Relaxed structures from a DFT study of SiHI3 adsorbed on Ru/Si-terminated CsCl-type RuSi(110)

They can include metastable forms and reference structures, such as a clean host or a free molecule. Learned potentials proposed many of the starting structures, and made any amorphous part.

A slab (HI3Ru32Si33), relaxed in rev-vdW-DF2 with the first 32 atoms held:
69
Lattice="10.1525 0 0 -3.3842 9.5719 0 0 0 25" pbc="T T F"
Ru 0.846 1.196 6
Si 3.384 1.196 6
Ru 5.922 1.196 6
Si 8.46 1.196 6
Si 0 3.59 6
Ru 2.538 3.59 6
Si 5.076 3.59 6
Ru 7.614 3.59 6
Ru -0.846 5.982 6
Si 1.692 5.982 6
Ru 4.23 5.982 6
Si 6.768 5.982 6
Si -1.692 8.375 6
Ru 0.846 8.375 6
Si 3.384 8.375 6
Ru 5.922 8.375 6
Si 0 0 8.072
Ru 2.538 0 8.072
Si 5.076 0 8.072
Ru 7.614 0 8.072
Ru -0.846 2.393 8.072
Si 1.692 2.393 8.072
Ru 4.23 2.393 8.072
Si 6.768 2.393 8.072
Si -1.692 4.786 8.072
Ru 0.846 4.786 8.072
Si 3.384 4.786 8.072
Ru 5.922 4.786 8.072
Ru -2.538 7.179 8.072
Si 0 7.179 8.072
Ru 2.538 7.179 8.072
Si 5.076 7.179 8.072
Ru 0.845 1.197 10.095
Ru 5.921 1.195 10.146
Ru 2.585 3.557 10.121
Ru 7.611 3.585 10.089
Ru -0.846 5.982 10.078
Ru 4.231 5.982 10.095
Ru 0.847 8.377 10.089
Ru 5.875 8.409 10.121
Si 3.375 1.185 10.199
Si 8.466 1.207 10.201
Si 0 3.595 10.172
Si 5.084 3.599 10.201
Si 1.685 5.978 10.17
Si 6.774 5.985 10.172
Si -1.694 8.367 10.17
Si 3.377 8.363 10.199
Ru -0.829 2.421 12.129
Ru 0.853 4.781 12.11
Ru 5.944 4.811 12.129
Ru 2.516 7.15 12.127
Ru 7.607 7.183 12.11
Ru -0.866 9.541 12.126
Ru 7.597 0.014 12.236
Si 1.683 2.39 12.238
Ru 4.249 2.382 12.236
Si 6.808 2.45 12.173
Si 3.379 4.796 12.238
Si 5.076 7.17 12.239
Si 1.652 9.515 12.16
Si -3.373 9.57 12.238
Si -1.666 4.822 12.331
Si -0.026 7.142 12.332
I 7.692 0.109 15.004
I 4.304 2.499 15.002
H 1.153 8.803 15.066
Si 5.302 0.319 15.737
I 5.181 0.154 18.176

A slab (HI3Ru32Si33), relaxed in rev-vdW-DF2 with the first 32 atoms held:
69
Lattice="10.1525 0 0 -3.3842 9.5719 0 0 0 25" pbc="T T F"
Ru 0.846 1.196 6
Si 3.384 1.196 6
Ru 5.922 1.196 6
Si 8.46 1.196 6
Si 0 3.59 6
Ru 2.538 3.59 6
Si 5.076 3.59 6
Ru 7.614 3.59 6
Ru -0.846 5.982 6
Si 1.692 5.982 6
Ru 4.23 5.982 6
Si 6.768 5.982 6
Si -1.692 8.375 6
Ru 0.846 8.375 6
Si 3.384 8.375 6
Ru 5.922 8.375 6
Si 0 0 8.072
Ru 2.538 0 8.072
Si 5.076 0 8.072
Ru 7.614 0 8.072
Ru -0.846 2.393 8.072
Si 1.692 2.393 8.072
Ru 4.23 2.393 8.072
Si 6.768 2.393 8.072
Si -1.692 4.786 8.072
Ru 0.846 4.786 8.072
Si 3.384 4.786 8.072
Ru 5.922 4.786 8.072
Ru -2.538 7.179 8.072
Si 0 7.179 8.072
Ru 2.538 7.179 8.072
Si 5.076 7.179 8.072
Ru 0.871 1.175 10.116
Ru 5.927 1.192 10.086
Ru 2.536 3.59 10.087
Ru 7.62 3.587 10.086
Ru -0.875 6.007 10.121
Ru 4.229 5.985 10.087
Ru 0.812 8.395 10.122
Ru 5.951 8.358 10.117
Si 3.388 1.204 10.192
Si 8.458 1.198 10.182
Si 0.003 3.59 10.175
Si 5.077 3.589 10.161
Si 1.694 5.981 10.185
Si 6.763 5.976 10.191
Si -1.692 8.375 10.218
Si 3.384 8.373 10.175
Ru -0.835 2.395 12.123
Ru 4.249 2.408 12.115
Ru 0.838 4.787 12.124
Ru 5.913 4.763 12.115
Ru 2.534 7.186 12.124
Ru 4.232 9.56 12.123
Ru 2.537 0.022 12.227
Si 5.121 0.014 12.22
Si 10.139 0.01 12.213
Si 1.694 2.441 12.226
Si 8.464 4.739 12.219
Si 0.014 7.168 12.234
Si 5.032 7.161 12.224
Ru 7.594 7.171 12.226
Si 6.777 2.387 12.284
Si 3.375 4.793 12.304
I 2.962 0.381 14.98
I 7.388 6.658 14.979
I 9.182 0.694 16.044
Si -2.366 8.854 16.133
H -1.98 8.571 17.545

A slab (HI3Ru32Si33), relaxed in rev-vdW-DF2 with the first 32 atoms held:
69
Lattice="10.1525 0 0 -3.3842 9.5719 0 0 0 25" pbc="T T F"
Ru 0.846 1.196 6
Si 3.384 1.196 6
Ru 5.922 1.196 6
Si 8.46 1.196 6
Si 0 3.59 6
Ru 2.538 3.59 6
Si 5.076 3.59 6
Ru 7.614 3.59 6
Ru -0.846 5.982 6
Si 1.692 5.982 6
Ru 4.23 5.982 6
Si 6.768 5.982 6
Si -1.692 8.375 6
Ru 0.846 8.375 6
Si 3.384 8.375 6
Ru 5.922 8.375 6
Si 0 0 8.072
Ru 2.538 0 8.072
Si 5.076 0 8.072
Ru 7.614 0 8.072
Ru -0.846 2.393 8.072
Si 1.692 2.393 8.072
Ru 4.23 2.393 8.072
Si 6.768 2.393 8.072
Si -1.692 4.786 8.072
Ru 0.846 4.786 8.072
Si 3.384 4.786 8.072
Ru 5.922 4.786 8.072
Ru -2.538 7.179 8.072
Si 0 7.179 8.072
Ru 2.538 7.179 8.072
Si 5.076 7.179 8.072
Ru 0.817 1.213 10.117
Ru 5.955 1.177 10.121
Ru 2.538 3.587 10.087
Ru 7.644 3.564 10.122
Ru -0.853 5.985 10.086
Ru 4.233 5.982 10.087
Ru 0.841 8.38 10.086
Ru 5.896 8.397 10.117
Si 3.384 1.199 10.175
Si 8.46 1.196 10.219
Si 0.006 3.595 10.192
Si 5.074 3.591 10.185
Si 1.691 5.983 10.161
Si 6.766 5.982 10.175
Si -1.69 8.374 10.183
Si 3.38 8.368 10.192
Ru 2.537 0.012 12.123
Ru 4.234 2.386 12.124
Ru 0.853 4.809 12.115
Ru 5.931 4.784 12.125
Ru 2.52 7.162 12.116
Ru 7.602 7.177 12.123
Ru -0.823 2.398 12.227
Si 1.736 2.411 12.226
Si 6.754 2.403 12.234
Si -1.695 4.832 12.219
Si 5.074 7.131 12.226
Si -3.37 9.562 12.213
Si 1.647 9.559 12.219
Ru 4.228 9.551 12.227
Si 3.393 4.779 12.305
Si -0.009 7.185 12.282
I -0.631 2.922 14.979
I 3.808 9.181 14.978
I -2.409 8.891 16.014
Si 9.131 0.721 16.124
H 8.752 0.987 17.54

A slab (HI3Ru32Si33), relaxed in rev-vdW-DF2 with the first 32 atoms held:
69
Lattice="10.1525 0 0 -3.3842 9.5719 0 0 0 25" pbc="T T F"
Ru 0.846 1.196 6
Si 3.384 1.196 6
Ru 5.922 1.196 6
Si 8.46 1.196 6
Si 0 3.59 6
Ru 2.538 3.59 6
Si 5.076 3.59 6
Ru 7.614 3.59 6
Ru -0.846 5.982 6
Si 1.692 5.982 6
Ru 4.23 5.982 6
Si 6.768 5.982 6
Si -1.692 8.375 6
Ru 0.846 8.375 6
Si 3.384 8.375 6
Ru 5.922 8.375 6
Si 0 0 8.072
Ru 2.538 0 8.072
Si 5.076 0 8.072
Ru 7.614 0 8.072
Ru -0.846 2.393 8.072
Si 1.692 2.393 8.072
Ru 4.23 2.393 8.072
Si 6.768 2.393 8.072
Si -1.692 4.786 8.072
Ru 0.846 4.786 8.072
Si 3.384 4.786 8.072
Ru 5.922 4.786 8.072
Ru -2.538 7.179 8.072
Si 0 7.179 8.072
Ru 2.538 7.179 8.072
Si 5.076 7.179 8.072
Ru 0.847 1.195 10.087
Ru 5.95 1.173 10.122
Ru 2.54 3.589 10.087
Ru 7.611 3.591 10.086
Ru -0.849 5.986 10.086
Ru 4.205 6.004 10.115
Ru 0.878 8.357 10.122
Ru 5.894 8.393 10.115
Si 3.382 1.198 10.187
Si 8.466 1.203 10.189
Si -0.001 3.59 10.163
Si 5.074 3.589 10.176
Si 1.688 5.974 10.19
Si 6.772 5.98 10.183
Si -1.692 8.378 10.176
Si 3.383 8.376 10.225
Ru -0.838 2.413 12.117
Ru 4.237 2.395 12.125
Ru 0.83 4.772 12.117
Ru 5.914 4.785 12.124
Ru -2.54 7.187 12.124
Ru -0.845 9.565 12.125
Si 0.042 0.009 12.223
Si 5.061 0.011 12.235
Ru 7.638 0.013 12.224
Si 6.763 2.44 12.217
Si 3.389 4.744 12.223
Si -0.046 7.168 12.218
Ru 2.533 7.152 12.224
Si 5.095 7.166 12.212
Si 1.7 2.387 12.294
Si 8.451 4.793 12.29
I 7.866 0.529 14.974
I 2.124 6.767 14.975
H 5.375 6.97 15.016
Si 4.315 7.718 15.761
I 4.592 7.522 18.189

A slab (HI3Ru32Si33), relaxed in rev-vdW-DF2 with the first 32 atoms held:
69
Lattice="10.1525 0 0 -3.3842 9.5719 0 0 0 25" pbc="T T F"
Ru 0.846 1.196 6
Si 3.384 1.196 6
Ru 5.922 1.196 6
Si 8.46 1.196 6
Si 0 3.59 6
Ru 2.538 3.59 6
Si 5.076 3.59 6
Ru 7.614 3.59 6
Ru -0.846 5.982 6
Si 1.692 5.982 6
Ru 4.23 5.982 6
Si 6.768 5.982 6
Si -1.692 8.375 6
Ru 0.846 8.375 6
Si 3.384 8.375 6
Ru 5.922 8.375 6
Si 0 0 8.072
Ru 2.538 0 8.072
Si 5.076 0 8.072
Ru 7.614 0 8.072
Ru -0.846 2.393 8.072
Si 1.692 2.393 8.072
Ru 4.23 2.393 8.072
Si 6.768 2.393 8.072
Si -1.692 4.786 8.072
Ru 0.846 4.786 8.072
Si 3.384 4.786 8.072
Ru 5.922 4.786 8.072
Ru -2.538 7.179 8.072
Si 0 7.179 8.072
Ru 2.538 7.179 8.072
Si 5.076 7.179 8.072
Ru 0.814 1.215 10.122
Ru 5.951 1.179 10.115
Ru 2.541 3.586 10.086
Ru 7.64 3.568 10.115
Ru -0.848 5.983 10.087
Ru 4.234 5.981 10.086
Ru 0.845 8.377 10.087
Ru 5.894 8.399 10.122
Si 3.385 1.194 10.176
Si 8.461 1.196 10.225
Si 0.004 3.598 10.189
Si 5.073 3.592 10.183
Si 1.693 5.982 10.163
Si 6.771 5.983 10.176
Si -1.69 8.374 10.187
Si 3.378 8.369 10.189
Ru 2.537 0.007 12.125
Ru 4.232 2.385 12.124
Ru 0.862 4.8 12.117
Ru 5.931 4.787 12.124
Ru 2.53 7.159 12.117
Ru 7.607 7.177 12.126
Ru -0.841 2.42 12.224
Si 1.738 2.403 12.217
Si 6.75 2.406 12.212
Si -1.698 4.828 12.223
Si 5.082 7.132 12.218
Si -3.369 9.561 12.235
Si 1.651 9.563 12.223
Ru 4.206 9.559 12.224
Si 3.394 4.779 12.29
Si -0.008 7.185 12.294
H 6.473 2.604 15.014
I -0.431 2.807 14.974
I 3.98 9.045 14.975
Si 7.531 1.856 15.761
I 7.252 2.054 18.189
